Relaxed surfaces of KGa11O17 (P63/mmc)

Miller indices refer to the conventional cell with roughly a = 5.8 Å, c = 23.5 Å. A slab's termination, or an adsorbate's site, needn't be the most stable one. Unless it was free, the lattice is the bulk crystal's, which may come from another functional.

A (10-10) slab (66 Ga, 6 K and 102 O atoms), relaxed in r2SCAN:
174
Lattice="5.8376 0 0 0 23.516 0 0 0 32.4117" pbc="T T F"
K 2.919 17.637 7.532
O 1.469 15.399 8.457
O 4.369 15.399 8.457
O 1.469 19.875 8.457
O 4.369 19.875 8.457
Ga 2.919 14.9 9.333
Ga 2.919 20.374 9.333
Ga 0 15.915 9.409
Ga 0 19.359 9.409
O 0 1.396 9.535
O 0 10.362 9.535
O 2.919 1.349 9.702
O 2.919 10.409 9.702
Ga 0 12.138 9.881
O 0 17.637 9.895
Ga 0 23.136 9.881
O 1.544 12.918 10.336
O 4.294 12.918 10.336
O 1.544 22.356 10.336
O 4.294 22.356 10.336
Ga 1.459 2.366 10.459
Ga 4.379 2.366 10.459
Ga 1.459 9.392 10.459
Ga 4.379 9.392 10.459
O 0 3.467 11.02
O 0 8.291 11.02
Ga 2.919 11.782 11.07
O 0 15.113 11.135
O 0 20.161 11.135
Ga 2.919 23.492 11.07
O 2.919 3.395 11.189
O 2.919 8.363 11.189
O 2.919 15.144 11.152
O 2.919 20.13 11.152
O 1.521 1.158 12.023
O 4.316 1.158 12.023
O 1.521 10.6 12.023
O 4.316 10.6 12.023
Ga 1.456 14.252 11.952
Ga 4.382 14.252 11.952
Ga 1.456 21.022 11.952
Ga 4.382 21.022 11.952
K 0 17.637 12.637
O 2.919 12.939 12.695
O 2.919 22.335 12.695
Ga 0 4.14 12.795
Ga 0 7.618 12.795
O 0 13.052 12.833
O 0 22.222 12.833
Ga 0 0.567 12.944
Ga 2.919 2.53 12.895
Ga 2.919 9.228 12.895
Ga 0 11.191 12.944
O 0 5.879 13.063
O 1.426 15.187 13.617
O 4.411 15.187 13.617
O 1.426 20.087 13.617
O 4.411 20.087 13.617
O 1.472 3.432 13.705
O 4.365 3.432 13.705
O 1.472 8.326 13.705
O 4.365 8.326 13.705
O 2.919 1.322 14.538
O 2.919 10.436 14.538
Ga 2.919 12.334 14.49
Ga 0 14.272 14.477
Ga 2.919 15.873 14.482
O 2.919 17.637 14.533
Ga 2.919 19.401 14.482
Ga 0 21.002 14.477
Ga 2.919 22.94 14.49
K 2.919 5.879 14.557
O 0 1.203 14.677
O 0 10.555 14.677
Ga 1.464 2.522 15.392
Ga 4.374 2.522 15.392
Ga 1.464 9.236 15.392
Ga 4.374 9.236 15.392
O 1.378 12.931 15.382
O 4.46 12.931 15.382
O 1.378 22.343 15.382
O 4.46 22.343 15.382
Ga 0 0 16.206
O 0 3.344 16.243
O 2.919 3.448 16.182
O 2.919 8.31 16.182
O 0 8.414 16.243
Ga 0 11.758 16.206
O 0 15.102 16.169
O 2.919 15.207 16.23
O 2.919 20.068 16.23
O 0 20.172 16.169
O 1.378 1.173 17.029
O 4.46 1.173 17.029
O 1.378 10.585 17.029
O 4.46 10.585 17.029
Ga 1.464 14.28 17.02
Ga 4.374 14.28 17.02
Ga 1.464 20.994 17.02
Ga 4.374 20.994 17.02
O 0 12.961 17.735
O 0 22.313 17.735
Ga 2.919 0.576 17.921
Ga 0 2.514 17.935
Ga 2.919 4.115 17.93
O 2.919 5.879 17.878
Ga 2.919 7.643 17.93
Ga 0 9.244 17.935
Ga 2.919 11.182 17.921
O 2.919 13.08 17.873
K 2.919 17.637 17.855
O 2.919 22.194 17.873
O 1.472 15.19 18.707
O 4.365 15.19 18.707
O 1.472 20.084 18.707
O 4.365 20.084 18.707
O 1.426 3.429 18.795
O 4.411 3.429 18.795
O 1.426 8.329 18.795
O 4.411 8.329 18.795
O 0 17.637 19.349
Ga 0 12.325 19.468
Ga 2.919 14.288 19.517
Ga 2.919 20.986 19.517
Ga 0 22.949 19.468
O 0 1.294 19.579
O 0 10.464 19.579
Ga 0 15.898 19.617
Ga 0 19.376 19.617
O 2.919 1.181 19.716
O 2.919 10.577 19.716
K 0 5.879 19.775
O 1.521 12.916 20.389
O 4.316 12.916 20.389
O 1.521 22.358 20.389
O 4.316 22.358 20.389
Ga 1.456 2.494 20.46
Ga 4.382 2.494 20.46
Ga 1.456 9.264 20.46
Ga 4.382 9.264 20.46
O 2.919 15.153 21.222
O 2.919 20.121 21.222
Ga 2.919 0.024 21.342
O 0 3.355 21.277
O 2.919 3.386 21.26
O 0 8.403 21.277
O 2.919 8.372 21.26
Ga 2.919 11.734 21.342
O 0 15.225 21.391
O 0 20.049 21.391
Ga 1.459 14.124 21.953
Ga 4.379 14.124 21.953
Ga 1.459 21.15 21.953
Ga 4.379 21.15 21.953
O 1.544 1.16 22.076
O 4.294 1.16 22.076
O 1.544 10.598 22.076
O 4.294 10.598 22.076
Ga 0 0.38 22.531
O 0 5.879 22.517
Ga 0 11.378 22.531
O 2.919 13.107 22.71
O 2.919 22.167 22.71
O 0 13.154 22.877
O 0 22.12 22.877
Ga 0 4.157 23.003
Ga 0 7.601 23.003
Ga 2.919 3.142 23.079
Ga 2.919 8.616 23.079
O 1.469 3.641 23.954
O 4.369 3.641 23.954
O 1.469 8.117 23.954
O 4.369 8.117 23.954
K 2.919 5.879 24.88

A (11-24) slab (88 Ga, 8 K and 136 O atoms), relaxed in r2SCAN with the first 100 atoms held:
232
Lattice="10.111 0 0 0 26.2548 0 0 0 26.3679" pbc="T T F"
Ga 3.37 1.087 11.091
Ga 6.741 14.214 11.091
O 5.851 10.901 11.167
O 4.26 24.028 11.167
O 1.685 8.058 11.293
O 8.426 21.185 11.293
O 6.646 8.179 11.353
O 3.465 21.306 11.353
O 2.505 5.521 11.619
Ga 8.426 8.72 11.622
O 7.606 18.649 11.619
Ga 1.685 21.847 11.622
O 7.56 5.486 11.69
Ga 4.209 12.128 11.677
Ga 9.264 12.122 11.689
O 2.551 18.614 11.69
Ga 0.847 25.25 11.689
Ga 5.902 25.256 11.677
O 3.37 2.67 11.877
K 6.741 2.67 11.877
Ga 5.055 9.234 11.877
K 3.37 15.797 11.877
O 6.741 15.797 11.877
Ga 5.055 22.361 11.877
Ga 0.847 6.345 12.064
Ga 5.902 6.339 12.077
Ga 1.685 9.748 12.132
O 7.606 12.946 12.135
O 2.551 12.981 12.064
Ga 4.209 19.466 12.077
Ga 9.264 19.472 12.064
Ga 8.426 22.875 12.132
O 2.505 26.073 12.135
O 7.56 26.108 12.064
O 3.465 10.288 12.4
O 6.646 23.415 12.4
O 8.426 10.409 12.461
O 1.685 23.537 12.461
O 4.26 7.567 12.587
O 5.851 20.694 12.587
Ga 3.37 4.253 12.663
O 9.316 7.493 12.734
Ga 6.741 17.381 12.663
O 0.795 20.621 12.734
O 0 4.95 13.009
O 5.101 4.855 12.962
Ga 6.749 11.476 12.99
O 5.01 17.982 12.962
O 0 18.077 13.009
Ga 3.362 24.604 12.99
Ga 8.418 5.693 13.378
O 5.055 12.22 13.359
O 10.065 12.314 13.406
Ga 1.693 18.82 13.378
O 5.055 25.347 13.359
O 0.046 25.442 13.406
O 5.851 9.676 13.634
O 4.26 22.803 13.634
Ga 1.685 12.916 13.705
Ga 8.426 26.043 13.705
O 0.795 9.603 13.781
O 9.316 22.73 13.781
O 6.741 6.76 13.907
O 3.37 19.887 13.907
O 1.59 6.881 13.968
O 8.521 20.008 13.968
O 7.56 4.224 14.233
Ga 3.37 7.422 14.236
O 2.551 17.351 14.233
Ga 6.741 20.549 14.236
O 2.505 4.188 14.304
Ga 4.209 10.824 14.304
Ga 9.264 10.83 14.291
O 7.606 17.316 14.304
Ga 0.847 23.958 14.291
Ga 5.902 23.952 14.304
K 1.685 1.372 14.491
O 8.426 1.372 14.491
Ga 0 7.936 14.491
O 1.685 14.499 14.491
K 8.426 14.499 14.491
Ga 0 21.063 14.491
Ga 0.847 5.041 14.691
Ga 5.902 5.047 14.679
Ga 6.741 8.45 14.746
O 2.551 11.648 14.749
O 7.606 11.683 14.678
Ga 4.209 18.174 14.679
Ga 9.264 18.168 14.691
Ga 3.37 21.577 14.746
O 2.505 24.81 14.678
O 7.56 24.775 14.749
O 8.521 8.99 15.015
O 1.59 22.118 15.015
O 3.37 9.112 15.075
O 6.741 22.239 15.075
O 9.316 6.269 15.201
O 0.795 19.396 15.201
Ga 8.426 2.955 15.277
Ga 1.685 16.083 15.277
O 9.828 7.686 7.603
O 0.283 20.813 7.603
O 0.073 1.937 8.292
O 5.525 11.946 8.314
O 10.038 15.065 8.292
O 4.586 25.074 8.314
Ga 8.346 8.192 8.413
Ga 1.765 21.32 8.413
O 6.763 9.211 8.628
O 3.348 22.339 8.628
O 0.552 12.248 8.721
O 9.559 25.375 8.721
Ga 8.55 2.279 8.803
O 1.454 9.469 8.751
Ga 1.56 15.406 8.803
O 8.657 22.597 8.751
O 7.415 6.688 8.966
O 2.511 6.774 8.973
Ga 0.865 7.5 9.037
O 2.696 19.815 8.966
O 7.6 19.902 8.973
Ga 9.246 20.627 9.037
Ga 4.356 13.053 9.092
Ga 5.755 26.18 9.092
Ga 0.855 0.47 9.162
O 7.364 0.905 9.153
Ga 9.256 13.598 9.162
O 2.747 14.032 9.153
K 1.947 3.88 9.284
Ga 3.062 9.887 9.335
K 8.164 17.007 9.284
Ga 7.049 23.014 9.335
Ga 10.104 10.576 9.364
Ga 6.657 10.999 9.405
Ga 0.007 23.703 9.364
Ga 3.454 24.127 9.405
O 2.529 1.134 9.459
O 7.978 3.783 9.484
O 7.582 14.261 9.459
O 2.133 16.91 9.484
Ga 5.953 7.715 9.565
Ga 4.158 20.843 9.565
O 8.418 11.497 9.731
O 1.693 24.624 9.731
O 3.267 11.613 9.902
O 6.844 24.74 9.902
Ga 8.382 5.462 10.026
O 4.32 8.803 10.028
O 9.248 8.903 9.968
Ga 1.729 18.589 10.026
O 5.791 21.93 10.028
O 0.863 22.03 9.968
O 10.098 6.14 10.253
Ga 1.64 12.735 10.317
O 0.013 19.268 10.253
Ga 8.471 25.863 10.317
O 5.032 6.306 10.361
O 5.079 19.433 10.361
Ga 3.265 6.942 10.64
Ga 6.846 20.069 10.64
O 5.123 0.486 10.752
O 4.988 13.613 10.752
O 10.073 0.475 10.869
O 0.038 13.602 10.869
O 0.767 10.978 11.087
O 9.344 24.105 11.087
O 4.288 6.191 15.281
O 5.823 19.318 15.281
O 5.017 3.567 15.499
O 5.094 16.694 15.499
O 0.068 3.556 15.616
O 10.043 16.683 15.616
Ga 1.791 10.227 15.728
Ga 8.32 23.355 15.728
O 0.024 10.863 16.007
O 10.087 23.991 16.007
Ga 3.416 4.434 16.051
O 5.069 11.029 16.115
Ga 6.695 17.561 16.051
O 5.042 24.156 16.115
O 0.736 8.367 16.34
Ga 6.784 11.708 16.342
O 9.375 21.494 16.34
Ga 3.327 24.835 16.342
O 5.918 8.267 16.4
O 4.193 21.394 16.4
O 1.788 5.556 16.466
O 8.323 18.684 16.466
O 6.748 5.672 16.637
O 3.363 18.8 16.637
Ga 9.214 9.454 16.803
Ga 0.897 22.581 16.803
O 2.923 0.259 16.884
O 7.584 2.908 16.908
O 7.188 13.387 16.884
O 2.527 16.035 16.908
Ga 8.509 6.17 16.963
Ga 5.062 6.593 17.003
Ga 1.993 7.282 17.033
Ga 1.602 19.297 16.963
Ga 5.049 19.721 17.003
Ga 8.118 20.41 17.033
K 7.003 0.162 17.084
K 3.108 13.29 17.084
O 2.309 3.137 17.215
Ga 5.91 3.571 17.206
O 7.802 16.264 17.215
Ga 4.201 16.699 17.206
Ga 0.699 4.116 17.276
Ga 4.19 9.669 17.33
Ga 9.412 17.243 17.276
Ga 5.921 22.797 17.33
O 2.544 10.395 17.395
O 7.751 10.481 17.402
O 7.567 23.522 17.395
O 2.36 23.609 17.402
Ga 3.495 1.763 17.565
O 4.504 4.921 17.647
O 3.602 7.7 17.617
Ga 6.616 14.89 17.565
O 5.607 18.049 17.647
O 6.509 20.827 17.617
O 8.404 7.958 17.74
O 1.707 21.085 17.74
Ga 6.82 8.977 17.955
Ga 3.291 22.104 17.955
O 5.129 2.104 18.076
O 9.641 5.223 18.054
O 4.982 15.232 18.076
O 0.47 18.35 18.054
O 5.339 9.483 18.765
O 4.772 22.611 18.765

A (0001) slab (44 Ga, 4 K and 68 O atoms), relaxed in r2SCAN:
116
Lattice="5.8376 0 0 0 10.111 0 0 0 39.076" pbc="T T F"
K 0 8.16 7.589
O 2.919 8.327 7.617
Ga 2.919 8.401 9.337
Ga 0 3.343 10.007
O 1.523 2.46 10.188
O 4.315 2.46 10.188
O 0 5.107 10.172
O 1.434 7.575 10.236
O 4.404 7.575 10.236
O 2.919 5.016 10.348
O 0 10.086 10.3
O 2.919 10.066 10.267
Ga 1.49 0.764 11.124
Ga 4.348 0.764 11.124
Ga 1.474 5.939 11.121
Ga 4.364 5.939 11.121
Ga 0 8.391 11.143
Ga 2.919 3.333 11.187
O 2.919 1.669 12.332
O 0 6.695 12.338
O 0 1.581 12.456
O 1.527 4.215 12.471
O 4.311 4.215 12.471
O 2.919 6.617 12.485
O 1.366 9.299 12.493
O 4.471 9.299 12.493
Ga 0 3.333 13.14
Ga 2.919 8.41 13.056
Ga 2.919 5.029 13.649
Ga 0 10.1 13.652
Ga 2.919 1.663 14.223
Ga 0 6.716 14.223
O 1.374 0.783 14.832
O 4.463 0.783 14.832
O 2.919 3.443 14.832
O 1.54 5.819 14.83
O 4.298 5.819 14.83
O 0 8.497 14.833
O 0 3.345 15
O 2.919 8.402 14.956
Ga 2.919 6.728 16.149
Ga 1.467 9.238 16.149
Ga 4.371 9.238 16.149
Ga 0 1.667 16.179
Ga 1.455 4.188 16.174
Ga 4.383 4.188 16.174
O 2.919 5.038 16.994
O 0 10.081 16.988
O 1.421 2.528 17.107
O 4.416 2.528 17.107
O 0 4.988 17.104
O 1.5 7.582 17.09
O 4.338 7.582 17.09
O 2.919 10.041 17.088
Ga 2.919 1.656 17.773
Ga 0 6.722 17.766
O 2.919 1.659 19.541
K 0 3.35 19.55
O 0 6.715 19.535
K 2.919 8.405 19.526
Ga 2.919 1.667 21.31
Ga 0 6.712 21.303
O 1.419 2.527 21.986
O 4.419 2.527 21.986
O 0 4.986 21.988
O 1.497 7.584 21.969
O 4.34 7.584 21.969
O 2.919 10.043 21.972
O 2.919 5.026 22.088
O 0 10.094 22.082
Ga 0 1.672 22.927
Ga 1.452 4.183 22.927
Ga 4.385 4.183 22.927
Ga 2.919 6.723 22.897
Ga 1.464 9.244 22.902
Ga 4.373 9.244 22.902
O 0 3.347 24.12
O 2.919 8.401 24.076
O 1.379 0.764 24.246
O 4.459 0.764 24.246
O 2.919 3.441 24.243
O 1.544 5.838 24.244
O 4.293 5.838 24.244
O 0 8.499 24.244
Ga 2.919 1.66 24.853
Ga 0 6.719 24.853
Ga 2.919 5.045 25.424
Ga 0 10.084 25.427
Ga 2.919 8.389 25.936
Ga 0 3.354 26.02
O 0 1.562 26.591
O 1.552 4.244 26.583
O 4.285 4.244 26.583
O 2.919 6.636 26.62
O 1.392 9.27 26.605
O 4.445 9.27 26.605
O 2.919 1.639 26.738
O 0 6.724 26.744
Ga 2.919 3.336 27.933
Ga 0 8.389 27.889
Ga 1.445 0.884 27.955
Ga 4.392 0.884 27.955
Ga 1.429 5.819 27.952
Ga 4.409 5.819 27.952
O 0 10.071 28.728
O 1.485 2.52 28.84
O 4.352 2.52 28.84
O 0 5.011 28.81
O 2.919 5.031 28.776
O 2.919 0.052 28.904
O 1.396 7.516 28.888
O 4.442 7.516 28.888
Ga 2.919 8.398 29.069
Ga 0 3.345 29.739
K 2.919 3.105 31.487
O 0 3.272 31.459

A (1 0 -1 10) slab (110 Ga, 10 K and 170 O atoms), relaxed in r2SCAN with the first 106 atoms held:
290
Lattice="5.8376 0 0 0 55.7567 0 0 0 26.1003" pbc="T T F"
Ga 1.452 21.846 11.137
Ga 4.385 21.846 11.137
Ga 2.919 37.627 11.092
O 2.919 52.522 11.149
Ga 0 54.362 11.108
O 0 13.55 11.273
O 0 30.192 11.315
K 2.919 41.429 11.273
O 0 52.493 11.312
Ga 1.466 5.248 11.413
Ga 4.371 5.248 11.413
O 2.919 30.335 11.398
Ga 0 48.957 11.494
O 1.542 23.894 11.647
O 4.296 23.894 11.647
O 1.542 1.593 11.65
O 4.296 1.593 11.65
O 0 6.365 11.808
Ga 2.919 8.221 11.803
Ga 0 24.956 11.819
Ga 2.919 32.358 11.77
O 2.919 34.243 11.808
O 2.919 6.368 11.924
O 0 34.33 11.885
O 0 45.555 12.044
O 2.919 17.594 12.083
Ga 2.919 26.968 12.149
O 0 17.68 12.16
Ga 0 19.565 12.198
Ga 0 43.702 12.165
O 2.919 45.558 12.16
O 1.377 28.029 12.321
O 4.46 28.029 12.321
O 1.377 50.331 12.318
O 4.46 50.331 12.318
Ga 2.919 2.967 12.474
O 0 21.588 12.57
Ga 1.452 46.676 12.555
Ga 4.385 46.676 12.555
K 0 10.495 12.695
O 2.919 21.731 12.653
O 2.919 38.373 12.695
O 2.919 55.187 12.656
Ga 1.466 30.077 12.831
Ga 4.371 30.077 12.831
O 0 55.158 12.819
Ga 0 14.296 12.876
Ga 2.919 53.318 12.86
O 1.499 4.139 12.961
O 4.339 4.139 12.961
O 1.499 31.975 12.98
O 4.339 31.975 12.98
O 1.499 15.364 13.12
O 4.339 15.364 13.12
Ga 2.919 23.67 13.05
O 1.499 43.201 13.139
O 4.339 43.201 13.139
Ga 0 51.548 13.05
Ga 0 33.043 13.224
Ga 2.919 49.778 13.241
Ga 1.466 17.262 13.269
Ga 4.371 17.262 13.269
O 0 47.938 13.281
O 2.919 8.967 13.406
O 2.919 25.608 13.447
K 0 36.845 13.406
O 2.919 47.91 13.444
Ga 1.452 0.664 13.545
Ga 4.385 0.664 13.545
O 0 25.751 13.53
Ga 2.919 44.373 13.626
O 1.377 19.31 13.779
O 4.46 19.31 13.779
O 1.377 52.766 13.782
O 4.46 52.766 13.782
O 2.919 1.781 13.941
Ga 0 3.637 13.935
Ga 0 27.774 13.902
O 0 29.66 13.941
Ga 2.919 20.372 13.951
O 2.919 29.746 14.017
O 0 1.784 14.056
O 0 13.01 14.215
O 2.919 40.971 14.177
O 2.919 13.096 14.292
Ga 2.919 14.981 14.33
Ga 0 22.384 14.281
Ga 2.919 39.118 14.298
O 0 40.974 14.292
O 1.542 23.445 14.453
O 4.296 23.445 14.453
O 1.542 45.747 14.45
O 4.296 45.747 14.45
Ga 0 54.139 14.606
O 2.919 17.004 14.703
Ga 1.466 42.092 14.687
Ga 4.371 42.092 14.687
K 2.919 5.911 14.827
O 0 17.147 14.786
O 0 33.789 14.827
O 0 50.603 14.788
Ga 2.919 9.712 15.008
Ga 1.452 25.493 14.963
Ga 4.385 25.493 14.963
Ga 0 48.734 14.992
O 2.919 50.574 14.951
O 0 54.885 7.684
O 2.919 26.98 7.782
O 0 27.186 7.813
O 2.919 54.885 7.896
O 1.431 3.728 8.002
O 4.407 3.728 8.002
O 1.48 37.397 8.035
O 4.358 37.397 8.035
Ga 0 53.154 8.22
Ga 0 28.987 8.278
O 0 30.757 8.269
O 2.919 30.891 8.329
O 2.919 8.532 8.396
O 2.919 47.35 8.385
Ga 1.447 0.189 8.501
Ga 4.391 0.189 8.501
Ga 2.919 36.334 8.53
O 1.449 40.927 8.471
O 4.388 40.927 8.471
K 0 47.018 8.523
O 0 8.563 8.608
Ga 0 4.546 8.723
Ga 2.919 12.662 8.729
O 1.436 13.55 8.698
O 4.402 13.55 8.698
O 1.513 24.612 8.763
O 4.324 24.612 8.763
Ga 1.518 26.569 8.816
Ga 4.32 26.569 8.816
Ga 1.466 39.154 8.78
Ga 4.372 39.154 8.78
O 1.497 52.418 8.83
O 4.341 52.418 8.83
Ga 2.919 3.377 8.898
K 0 18.416 8.928
Ga 2.919 32.581 8.877
O 2.919 34.525 8.885
Ga 2.919 6.852 8.968
Ga 0 23.73 8.991
O 0 1.251 9.091
O 2.919 1.35 9.144
O 2.919 10.885 9.116
Ga 1.432 9.687 9.164
Ga 4.406 9.687 9.164
O 2.919 17.936 9.159
Ga 0 41.685 9.192
O 0 34.906 9.313
Ga 0 36.786 9.32
Ga 2.919 53.562 9.355
O 1.342 6.103 9.502
O 4.496 6.103 9.502
O 0 10.99 9.45
Ga 0 12.901 9.602
O 1.388 28.533 9.569
O 4.45 28.533 9.569
Ga 2.919 29.621 9.639
O 0 38.725 9.816
O 0 22.204 9.91
Ga 0 31.474 9.938
O 2.919 39.056 9.923
Ga 2.919 48.179 9.894
O 2.919 50.13 9.932
O 2.919 22.346 10.035
O 0 50.158 10.005
Ga 2.919 24.244 10.054
O 1.515 32.6 10.167
O 4.323 32.6 10.167
O 1.548 54.89 10.18
O 4.289 54.89 10.18
Ga 0 7.517 10.257
K 2.919 15.534 10.293
O 2.919 26.165 10.449
Ga 1.491 51.201 10.422
Ga 4.347 51.201 10.422
O 0 26.293 10.463
O 1.57 36.505 10.546
O 4.268 36.505 10.546
O 0 3.974 10.575
Ga 2.919 18.846 10.649
Ga 1.402 34.566 10.635
Ga 4.435 34.566 10.635
O 0 42.76 10.585
Ga 0 2.153 10.749
O 2.919 3.984 10.73
O 1.436 8.736 10.834
O 4.402 8.736 10.834
Ga 2.919 0.411 10.984
O 1.419 19.963 10.989
O 4.418 19.963 10.989
Ga 0 28.199 10.967
O 1.437 47.832 11.053
O 4.401 47.832 11.053
O 1.437 55.264 15.047
O 4.401 55.264 15.047
Ga 0 19.14 15.134
O 1.419 27.377 15.111
O 4.418 27.377 15.111
Ga 2.919 46.929 15.117
O 1.436 38.603 15.266
O 4.402 38.603 15.266
O 2.919 43.356 15.37
Ga 0 45.187 15.352
O 0 4.579 15.515
Ga 1.402 12.773 15.466
Ga 4.435 12.773 15.466
Ga 2.919 28.493 15.451
O 0 43.365 15.525
O 1.57 10.835 15.555
O 4.268 10.835 15.555
O 0 21.047 15.638
O 2.919 21.174 15.651
Ga 1.491 51.895 15.678
Ga 4.347 51.895 15.678
K 2.919 31.805 15.807
Ga 0 39.822 15.843
O 1.515 14.739 15.933
O 4.323 14.739 15.933
O 1.548 48.206 15.921
O 4.289 48.206 15.921
Ga 2.919 23.095 16.046
O 2.919 24.993 16.066
O 0 52.938 16.095
O 2.919 8.284 16.178
Ga 0 15.865 16.162
O 0 25.136 16.19
O 2.919 52.966 16.168
Ga 2.919 54.917 16.206
O 0 8.614 16.284
Ga 2.919 17.719 16.462
O 1.388 18.806 16.531
O 4.45 18.806 16.531
Ga 0 34.438 16.499
O 1.342 41.237 16.598
O 4.496 41.237 16.598
O 0 36.349 16.65
Ga 2.919 49.534 16.745
Ga 0 10.553 16.781
O 0 12.433 16.787
Ga 0 5.655 16.909
O 2.919 29.403 16.942
Ga 1.432 37.653 16.937
Ga 4.406 37.653 16.937
O 2.919 36.454 16.984
O 2.919 45.99 16.957
O 0 46.088 17.009
Ga 0 23.609 17.109
Ga 2.919 40.488 17.132
O 2.919 12.814 17.216
Ga 2.919 14.758 17.223
K 0 28.924 17.173
Ga 2.919 43.962 17.202
Ga 1.466 8.185 17.32
Ga 4.372 8.185 17.32
Ga 1.518 20.771 17.285
Ga 4.32 20.771 17.285
O 1.513 22.728 17.337
O 4.324 22.728 17.337
O 1.497 50.678 17.271
O 4.341 50.678 17.271
O 1.436 33.789 17.402
O 4.402 33.789 17.402
Ga 2.919 34.677 17.371
Ga 0 42.794 17.377
O 0 38.777 17.492
K 0 0.321 17.577
O 1.449 6.412 17.629
O 4.388 6.412 17.629
Ga 2.919 11.005 17.571
Ga 1.447 47.15 17.6
Ga 4.391 47.15 17.6
O 2.919 38.807 17.705
O 2.919 55.746 17.715
O 2.919 16.448 17.771
O 0 16.582 17.831
Ga 0 18.353 17.823
Ga 0 49.942 17.881
O 1.48 9.942 18.066
O 4.358 9.942 18.066
O 1.431 43.611 18.098
O 4.407 43.611 18.098
O 2.919 48.211 18.204
O 0 20.154 18.288
O 2.919 20.359 18.319
O 0 48.211 18.416
